Relaxed structures from a DFT study of GaEt3 adsorbed on α-quartz SiO2(0001) with 9.7 geminal silanols per nm²

They can include metastable forms and reference structures, such as a clean host or a free molecule. Learned potentials proposed many of the starting structures, and made any amorphous part.

A slab (C6GaH43O84Si35), relaxed in r2SCAN+rVV10 with the first 56 atoms held:
169
Lattice="12.8783 0 0 -6.4392 11.153 0 0 0 30" pbc="T T F"
O 4.898 0.035 5
H 0.004 0.703 5.009
O 0.299 1.628 5
H 8.283 2.296 5.009
O 8.578 3.221 5
H 3.683 3.89 5.009
O 3.978 4.815 5
H -0.916 5.483 5.009
O -0.621 6.408 5
H 7.363 7.076 5.009
O 7.658 8.001 5
H 2.764 8.669 5.009
O 3.058 9.595 5
H -1.836 10.263 5.009
H 6.634 0.006 5.192
H 2.035 1.599 5.192
H 10.314 3.192 5.192
H 5.714 4.786 5.192
H 1.115 6.379 5.192
H -3.485 7.972 5.192
H 4.794 9.565 5.192
O 7.541 0.274 5.441
O 2.942 1.867 5.441
O -1.658 3.46 5.441
O 6.621 5.053 5.441
O 2.022 6.647 5.441
O -2.578 8.24 5.441
O 5.701 9.833 5.441
Si 4.106 0.968 6.098
Si -0.493 2.562 6.098
Si 7.786 4.155 6.098
Si 3.187 5.748 6.098
Si -1.413 7.341 6.098
Si 6.866 8.935 6.098
Si 2.267 10.528 6.098
O 9.677 0.513 6.697
O 5.077 2.107 6.697
O 0.478 3.7 6.697
O 8.757 5.293 6.697
O 4.157 6.887 6.697
O -0.442 8.48 6.697
O -5.042 10.073 6.697
O -0.869 1.538 7.291
O 7.41 3.131 7.291
O 2.81 4.724 7.291
O -1.789 6.317 7.291
O 6.49 7.911 7.291
O 1.891 9.504 7.291
O -2.709 11.097 7.291
Si 10.744 0.739 7.89
Si 6.144 2.333 7.89
Si 1.545 3.926 7.89
Si -3.054 5.519 7.89
Si 5.224 7.113 7.89
Si 0.625 8.706 7.89
Si -3.974 10.299 7.89
O 6.624 0.915 8.485
O 2.016 2.505 8.483
O 10.285 4.098 8.494
O 5.704 5.693 8.479
O 1.098 7.285 8.482
O -3.497 8.88 8.483
O 4.779 10.472 8.484
O 10.063 1.573 9.096
O 5.468 3.168 9.097
O 0.866 4.76 9.095
O 9.148 6.356 9.096
O 4.545 7.947 9.096
O -0.053 9.543 9.095
O -4.655 11.131 9.094
Si 1.738 1.472 9.695
Si 10.02 3.065 9.708
Si 5.433 4.665 9.695
Si 0.825 6.255 9.696
Si -3.77 7.85 9.698
Si 4.507 9.442 9.698
Si -0.088 11.037 9.699
O 4.898 0.106 10.368
O 0.283 1.676 10.363
O 8.572 3.265 10.4
O 3.979 4.884 10.363
O -0.628 6.467 10.367
O 7.655 8.06 10.368
O 3.054 9.655 10.371
O 7.488 0.115 10.826
O 2.877 1.71 10.818
O -1.711 3.303 10.822
O 6.574 4.901 10.815
O 1.965 6.494 10.816
O -2.63 8.088 10.82
O 5.648 9.676 10.819
Si 4.175 1.029 11.48
Si -0.413 2.616 11.481
Si 7.855 4.21 11.503
Si 3.268 5.817 11.476
Si -1.331 7.405 11.482
Si 6.948 8.996 11.481
Si 2.348 10.586 11.49
O 9.852 0.529 12
O 5.221 2.141 12.007
O 0.668 3.703 11.979
O 8.926 5.294 12.023
O 4.324 6.919 11.99
O -0.261 8.496 11.993
O -4.866 10.091 11.993
O 3.74 0.181 12.783
O -0.854 1.784 12.794
O 7.372 3.386 12.81
O 2.829 4.966 12.777
O -1.775 6.566 12.789
O 6.504 8.156 12.789
O 1.909 9.739 12.794
Si 10.776 0.88 13.287
Si 6.164 2.43 13.29
Si 1.586 4.055 13.269
Si -3.012 5.657 13.295
Si 5.25 7.262 13.277
Si 0.664 8.83 13.284
Si -3.947 10.436 13.285
O 6.945 1.174 13.934
O 6.002 5.989 13.947
O 2.357 2.802 13.952
O -2.248 4.407 13.982
O 1.41 7.571 13.974
O -3.209 9.182 13.987
O 5.082 10.779 13.986
H 6.531 0.325 14.193
H 1.947 1.942 14.178
H 4.236 3.082 14.237
H 10.211 3.556 14.218
H 0.998 6.712 14.192
H -3.615 8.314 14.185
H 4.67 9.917 14.193
H 0.621 0.002 14.285
O 1.576 0.19 14.293
H 8.917 1.586 14.324
O 9.87 1.778 14.31
H -0.3 4.738 14.266
O 0.657 4.925 14.293
H 5.532 5.225 14.312
H 8.016 6.345 14.348
O 8.963 6.561 14.316
H 3.396 7.932 14.334
O 4.346 8.145 14.311
H -1.195 9.538 14.334
O -0.239 9.72 14.316
O 5.199 3.213 14.387
H 3.386 5.411 15.234
H 4.402 0.589 15.272
H 7.976 3.986 15.251
C 8.131 3.908 16.333
C 3.354 5.489 16.326
C 4.322 0.498 16.36
H 7.433 1.862 16.548
H 9.193 3.69 16.488
H 2.965 2.169 16.619
H 5.476 5.846 16.611
H 3.022 6.506 16.557
H -2.852 10.863 16.554
H 5.291 0.141 16.719
H 2.568 4.807 16.657
H 7.941 4.902 16.745
Ga 5.286 3.263 16.756
C 3.939 1.835 16.992
C 7.211 2.855 16.951
C 4.705 5.15 16.956
H 7.408 2.784 18.028
H 4.647 5.308 18.041
H 3.808 1.707 18.074

A slab (C6GaH43O84Si35), relaxed in r2SCAN+rVV10 with the first 56 atoms held:
169
Lattice="12.8783 0 0 -6.4392 11.153 0 0 0 30" pbc="T T F"
O 4.898 0.035 5
H 0.004 0.703 5.009
O 0.299 1.628 5
H 8.283 2.296 5.009
O 8.578 3.221 5
H 3.683 3.89 5.009
O 3.978 4.815 5
H -0.916 5.483 5.009
O -0.621 6.408 5
H 7.363 7.076 5.009
O 7.658 8.001 5
H 2.764 8.669 5.009
O 3.058 9.595 5
H -1.836 10.263 5.009
H 6.634 0.006 5.192
H 2.035 1.599 5.192
H 10.314 3.192 5.192
H 5.714 4.786 5.192
H 1.115 6.379 5.192
H -3.485 7.972 5.192
H 4.794 9.565 5.192
O 7.541 0.274 5.441
O 2.942 1.867 5.441
O -1.658 3.46 5.441
O 6.621 5.053 5.441
O 2.022 6.647 5.441
O -2.578 8.24 5.441
O 5.701 9.833 5.441
Si 4.106 0.968 6.098
Si -0.493 2.562 6.098
Si 7.786 4.155 6.098
Si 3.187 5.748 6.098
Si -1.413 7.341 6.098
Si 6.866 8.935 6.098
Si 2.267 10.528 6.098
O 9.677 0.513 6.697
O 5.077 2.107 6.697
O 0.478 3.7 6.697
O 8.757 5.293 6.697
O 4.157 6.887 6.697
O -0.442 8.48 6.697
O -5.042 10.073 6.697
O -0.869 1.538 7.291
O 7.41 3.131 7.291
O 2.81 4.724 7.291
O -1.789 6.317 7.291
O 6.49 7.911 7.291
O 1.891 9.504 7.291
O -2.709 11.097 7.291
Si 10.744 0.739 7.89
Si 6.144 2.333 7.89
Si 1.545 3.926 7.89
Si -3.054 5.519 7.89
Si 5.224 7.113 7.89
Si 0.625 8.706 7.89
Si -3.974 10.299 7.89
O 6.62 0.912 8.476
O 2.022 2.511 8.495
O 10.318 4.096 8.463
O 5.689 5.691 8.49
O 1.1 7.295 8.505
O -3.51 8.875 8.484
O 4.774 10.469 8.478
O 10.056 1.569 9.089
O 5.467 3.164 9.101
O 0.863 4.765 9.091
O 9.149 6.345 9.099
O 4.541 7.944 9.095
O -0.063 9.55 9.091
O -4.64 11.139 9.1
Si 1.752 1.478 9.708
Si 10.017 3.07 9.672
Si 5.416 4.659 9.703
Si 0.825 6.253 9.711
Si -3.779 7.842 9.697
Si 4.499 9.44 9.692
Si -0.092 11.044 9.697
O 8.553 3.307 10.303
O 4.91 0.137 10.392
O 0.289 1.678 10.367
O 3.961 4.855 10.376
O -0.63 6.463 10.383
O 7.637 8.03 10.358
O 3.048 9.646 10.37
O 7.494 0.129 10.81
O 2.882 1.723 10.843
O -1.741 3.289 10.813
O 6.549 4.897 10.833
O 1.961 6.468 10.845
O -2.638 8.088 10.816
O 5.645 9.678 10.804
Si 4.188 1.052 11.514
Si -0.443 2.605 11.471
Si 7.87 4.216 11.451
Si 3.248 5.762 11.511
Si -1.341 7.406 11.489
Si 6.935 8.979 11.465
Si 2.346 10.592 11.48
O 9.856 0.53 11.984
O 0.609 3.714 11.977
O 8.933 5.312 11.966
O -0.271 8.499 11.998
O -4.851 10.058 11.95
O 5.222 2.15 12.087
O 4.316 6.838 12.053
O 7.477 3.328 12.737
O 3.723 0.183 12.795
O -0.873 1.778 12.789
O 2.778 4.886 12.789
O -1.804 6.583 12.8
O 6.473 8.169 12.781
O 1.89 9.769 12.792
Si 10.759 0.874 13.286
Si 6.242 2.464 13.312
Si 1.46 4.104 13.291
Si -3.056 5.674 13.274
Si 5.255 7.246 13.311
Si 0.648 8.861 13.286
Si -3.977 10.439 13.26
O 6.951 1.18 13.987
O -2.312 4.426 13.99
O 6.059 6.035 14.017
O 1.396 7.623 14.004
O -3.272 9.21 14.034
O 5.07 10.771 13.978
H 1.684 1.893 14.088
O 1.497 0.226 14.194
H 6.529 0.316 14.177
O 1.967 2.838 14.182
H 10.162 3.56 14.193
O 0.561 5.096 14.226
H 0.974 6.757 14.19
H -3.669 8.33 14.192
H 4.663 9.906 14.188
H -5.891 11.15 14.212
H 8.887 1.554 14.3
O 9.838 1.762 14.302
H -0.388 4.875 14.281
H 5.684 5.164 14.265
H 7.932 6.37 14.266
O 8.889 6.568 14.272
H 3.385 7.941 14.338
O 4.337 8.146 14.322
H -1.23 9.573 14.304
O -0.276 9.761 14.296
O 5.511 3.442 14.395
H 4.857 3.077 15.007
H 3.444 5.234 15.166
H 3.985 1.171 15.273
H -0.422 2.373 15.48
C 3.357 4.926 16.214
C 3.837 1.519 16.304
Ga 2.58 3.086 16.324
H 0.134 0.981 16.402
C -0.212 2.013 16.492
H 4.387 4.894 16.59
H 1.535 6.055 16.619
H 4.829 1.819 16.668
H -4.067 11.133 16.79
H 3.01 6.968 16.937
H 11.707 1.987 17.019
C 2.557 5.973 16.994
C 3.333 0.347 17.155
C 0.815 2.898 17.199
H -2.41 10.656 17.152
H 0.404 3.903 17.336
H 2.485 5.713 18.053
H 3.19 0.645 18.196
H 0.993 2.511 18.209

A slab (C6GaH43O84Si35), relaxed in r2SCAN+rVV10 with the first 56 atoms held:
169
Lattice="12.8783 0 0 -6.4392 11.153 0 0 0 30" pbc="T T F"
O 4.898 0.035 5
H 0.004 0.703 5.009
O 0.299 1.628 5
H 8.283 2.296 5.009
O 8.578 3.221 5
H 3.683 3.89 5.009
O 3.978 4.815 5
H -0.916 5.483 5.009
O -0.621 6.408 5
H 7.363 7.076 5.009
O 7.658 8.001 5
H 2.764 8.669 5.009
O 3.058 9.595 5
H -1.836 10.263 5.009
H 6.634 0.006 5.192
H 2.035 1.599 5.192
H 10.314 3.192 5.192
H 5.714 4.786 5.192
H 1.115 6.379 5.192
H -3.485 7.972 5.192
H 4.794 9.565 5.192
O 7.541 0.274 5.441
O 2.942 1.867 5.441
O -1.658 3.46 5.441
O 6.621 5.053 5.441
O 2.022 6.647 5.441
O -2.578 8.24 5.441
O 5.701 9.833 5.441
Si 4.106 0.968 6.098
Si -0.493 2.562 6.098
Si 7.786 4.155 6.098
Si 3.187 5.748 6.098
Si -1.413 7.341 6.098
Si 6.866 8.935 6.098
Si 2.267 10.528 6.098
O 9.677 0.513 6.697
O 5.077 2.107 6.697
O 0.478 3.7 6.697
O 8.757 5.293 6.697
O 4.157 6.887 6.697
O -0.442 8.48 6.697
O -5.042 10.073 6.697
O -0.869 1.538 7.291
O 7.41 3.131 7.291
O 2.81 4.724 7.291
O -1.789 6.317 7.291
O 6.49 7.911 7.291
O 1.891 9.504 7.291
O -2.709 11.097 7.291
Si 10.744 0.739 7.89
Si 6.144 2.333 7.89
Si 1.545 3.926 7.89
Si -3.054 5.519 7.89
Si 5.224 7.113 7.89
Si 0.625 8.706 7.89
Si -3.974 10.299 7.89
O 6.608 0.913 8.492
O 2.023 2.506 8.478
O 10.297 4.098 8.483
O 5.704 5.697 8.488
O 1.099 7.285 8.481
O -3.496 8.88 8.486
O 4.774 10.47 8.482
O 10.065 1.573 9.096
O 5.468 3.17 9.095
O 0.867 4.76 9.096
O 9.146 6.352 9.095
O 4.538 7.945 9.092
O -0.052 9.542 9.098
O -4.651 11.135 9.095
Si 1.754 1.479 9.695
Si 10.023 3.068 9.697
Si 5.43 4.663 9.7
Si 0.826 6.256 9.696
Si -3.772 7.846 9.696
Si 4.495 9.439 9.693
Si -0.095 11.035 9.709
O 4.897 0.084 10.4
O 0.302 1.696 10.368
O 8.571 3.277 10.371
O 3.974 4.875 10.367
O -0.628 6.469 10.365
O 7.647 8.056 10.356
O 3.043 9.647 10.368
O 7.492 0.124 10.822
O 2.898 1.719 10.811
O -1.715 3.303 10.819
O 6.567 4.893 10.828
O 1.968 6.495 10.816
O -2.639 8.077 10.826
O 5.636 9.675 10.813
Si 4.178 1.028 11.501
Si -0.41 2.63 11.479
Si 7.865 4.209 11.491
Si 3.269 5.815 11.478
Si -1.335 7.397 11.486
Si 6.934 8.988 11.466
Si 2.347 10.586 11.487
O 9.869 0.514 11.994
O 5.245 2.11 12.032
O 0.644 3.738 11.987
O 8.934 5.301 12.003
O 4.336 6.908 11.987
O -0.269 8.494 11.994
O -4.881 10.094 11.969
O 3.689 0.2 12.803
O -0.846 1.782 12.784
O 7.425 3.365 12.796
O 2.821 4.98 12.787
O -1.769 6.547 12.79
O 6.503 8.155 12.78
O 1.896 9.755 12.797
Si 10.793 0.869 13.279
Si 6.18 2.47 13.309
Si 1.569 4.085 13.274
Si -3.014 5.643 13.288
Si 5.254 7.254 13.281
Si 0.647 8.85 13.286
Si -3.949 10.378 13.261
O 2.321 2.812 13.944
O -3.152 9.13 13.901
O 6.921 1.219 14.017
O -2.267 4.387 13.983
O 5.992 6.002 13.985
O 1.393 7.6 13.991
O 5.124 10.769 13.965
H 6.505 0.359 14.226
H 10.202 3.527 14.2
H 5.585 5.135 14.185
H 0.982 6.737 14.194
H -3.564 8.285 14.178
H 4.713 9.906 14.182
H -5.903 10.99 14.226
H 8.918 1.55 14.303
O 9.873 1.741 14.311
H 1.841 2.067 14.328
O 5.287 3.393 14.321
H -0.29 4.755 14.327
O 0.66 4.969 14.305
H 8.01 6.366 14.34
O 8.967 6.541 14.318
H 3.382 7.974 14.28
O 4.337 8.163 14.287
H -1.227 9.55 14.292
O -0.273 9.746 14.299
H 4.348 3.154 14.398
O -4.937 11.12 14.362
H 3.964 0.885 15.303
H -0.114 2.164 15.3
H 7.114 8.58 15.308
C 3.695 0.931 16.366
C 0.04 2.298 16.377
C 7.168 8.48 16.397
H 0.878 2.988 16.5
H 3.588 1.997 16.596
H 7.161 7.408 16.619
H -3.564 8.732 16.603
Ga -4.486 11.146 16.603
H -0.856 2.808 16.747
H 6.236 8.896 16.789
H 12.313 0.293 16.913
H 5.785 0.819 17.025
C -4.485 9.197 16.966
H -1.475 10.415 16.973
C 0.288 0.961 17.075
C 4.826 0.322 17.199
H -4.465 9.073 18.056
H 0.328 1.12 18.159
H 4.618 0.392 18.27

A slab (C6GaH43O84Si35), relaxed in r2SCAN+rVV10 with the first 56 atoms held:
169
Lattice="12.8783 0 0 -6.4392 11.153 0 0 0 30" pbc="T T F"
O 4.898 0.035 5
H 0.004 0.703 5.009
O 0.299 1.628 5
H 8.283 2.296 5.009
O 8.578 3.221 5
H 3.683 3.89 5.009
O 3.978 4.815 5
H -0.916 5.483 5.009
O -0.621 6.408 5
H 7.363 7.076 5.009
O 7.658 8.001 5
H 2.764 8.669 5.009
O 3.058 9.595 5
H -1.836 10.263 5.009
H 6.634 0.006 5.192
H 2.035 1.599 5.192
H 10.314 3.192 5.192
H 5.714 4.786 5.192
H 1.115 6.379 5.192
H -3.485 7.972 5.192
H 4.794 9.565 5.192
O 7.541 0.274 5.441
O 2.942 1.867 5.441
O -1.658 3.46 5.441
O 6.621 5.053 5.441
O 2.022 6.647 5.441
O -2.578 8.24 5.441
O 5.701 9.833 5.441
Si 4.106 0.968 6.098
Si -0.493 2.562 6.098
Si 7.786 4.155 6.098
Si 3.187 5.748 6.098
Si -1.413 7.341 6.098
Si 6.866 8.935 6.098
Si 2.267 10.528 6.098
O 9.677 0.513 6.697
O 5.077 2.107 6.697
O 0.478 3.7 6.697
O 8.757 5.293 6.697
O 4.157 6.887 6.697
O -0.442 8.48 6.697
O -5.042 10.073 6.697
O -0.869 1.538 7.291
O 7.41 3.131 7.291
O 2.81 4.724 7.291
O -1.789 6.317 7.291
O 6.49 7.911 7.291
O 1.891 9.504 7.291
O -2.709 11.097 7.291
Si 10.744 0.739 7.89
Si 6.144 2.333 7.89
Si 1.545 3.926 7.89
Si -3.054 5.519 7.89
Si 5.224 7.113 7.89
Si 0.625 8.706 7.89
Si -3.974 10.299 7.89
O 6.619 0.913 8.477
O 2.021 2.511 8.495
O 10.32 4.096 8.461
O 5.69 5.691 8.487
O 1.102 7.298 8.512
O -3.511 8.875 8.483
O 4.773 10.469 8.479
O 10.055 1.569 9.089
O 5.468 3.164 9.101
O 0.862 4.767 9.09
O 9.15 6.345 9.1
O 4.54 7.943 9.095
O -0.063 9.551 9.09
O -4.639 11.139 9.1
Si 1.751 1.478 9.708
Si 10.018 3.071 9.669
Si 5.416 4.66 9.701
Si 0.826 6.253 9.716
Si -3.778 7.842 9.698
Si 4.497 9.439 9.692
Si -0.091 11.045 9.699
O 8.554 3.314 10.299
O 4.911 0.136 10.396
O 0.287 1.675 10.367
O 3.962 4.855 10.373
O -0.629 6.464 10.387
O 7.637 8.028 10.359
O 3.047 9.646 10.372
O 7.497 0.131 10.81
O 2.883 1.724 10.842
O -1.741 3.288 10.813
O 6.548 4.901 10.831
O -2.635 8.09 10.815
O 5.644 9.676 10.804
O 1.959 6.458 10.854
Si 7.872 4.223 11.446
Si 4.186 1.051 11.517
Si -0.442 2.607 11.47
Si 3.251 5.753 11.515
Si -1.341 7.408 11.492
Si 6.934 8.976 11.464
Si 2.347 10.594 11.481
O -4.854 10.057 11.949
O 9.862 0.529 11.984
O 0.614 3.716 11.966
O 8.931 5.322 11.962
O -0.27 8.501 12.002
O 5.22 2.147 12.091
O 4.316 6.832 12.058
O 7.48 3.333 12.731
O 3.712 0.184 12.795
O -0.87 1.785 12.792
O 2.794 4.868 12.793
O -1.807 6.589 12.803
O 6.471 8.169 12.782
O 1.89 9.775 12.795
Si 10.762 0.88 13.287
Si 6.242 2.475 13.31
Si 1.468 4.093 13.284
Si -3.059 5.678 13.274
Si 5.249 7.252 13.316
Si 0.647 8.867 13.29
Si -3.982 10.432 13.261
O 6.955 1.199 13.996
H 1.646 1.865 14.036
O -2.316 4.428 13.983
O 6.043 6.05 14.047
O 1.395 7.633 14.015
O -3.268 9.203 14.025
O 5.074 10.781 13.987
O 1.484 0.201 14.205
H 6.53 0.337 14.189
O 1.953 2.799 14.151
H 10.158 3.565 14.197
O 0.58 5.102 14.208
H 0.983 6.758 14.183
H -3.665 8.323 14.192
H 4.666 9.915 14.193
H -5.903 11.115 14.217
H 8.887 1.557 14.3
O 9.839 1.765 14.302
H -0.362 4.871 14.296
H 5.686 5.16 14.258
H 7.929 6.372 14.274
O 8.886 6.569 14.274
H 3.375 7.959 14.327
O 4.328 8.163 14.315
H -1.229 9.581 14.309
O -0.276 9.773 14.296
O 5.51 3.469 14.379
H 4.855 3.102 14.99
H 4.176 1.137 15.147
H 3.41 5.09 15.301
H -0.515 2.73 15.51
C 4.028 1.441 16.192
Ga 2.588 2.846 16.294
C 3.136 4.765 16.312
H 4.996 1.825 16.54
C -0.373 2.925 16.578
H 2.269 5.372 16.588
H -0.33 4.01 16.703
H -3.687 10.887 16.653
C 3.669 0.199 17.016
H 0.807 1.158 16.98
H 5.196 4.479 17.004
H -1.981 10.594 16.982
C 0.889 2.242 17.104
H -1.279 2.574 17.081
C 4.299 5.045 17.27
H 4.581 6.102 17.279
H 3.507 0.45 18.067
H 0.973 2.408 18.185
H 4.047 4.771 18.298
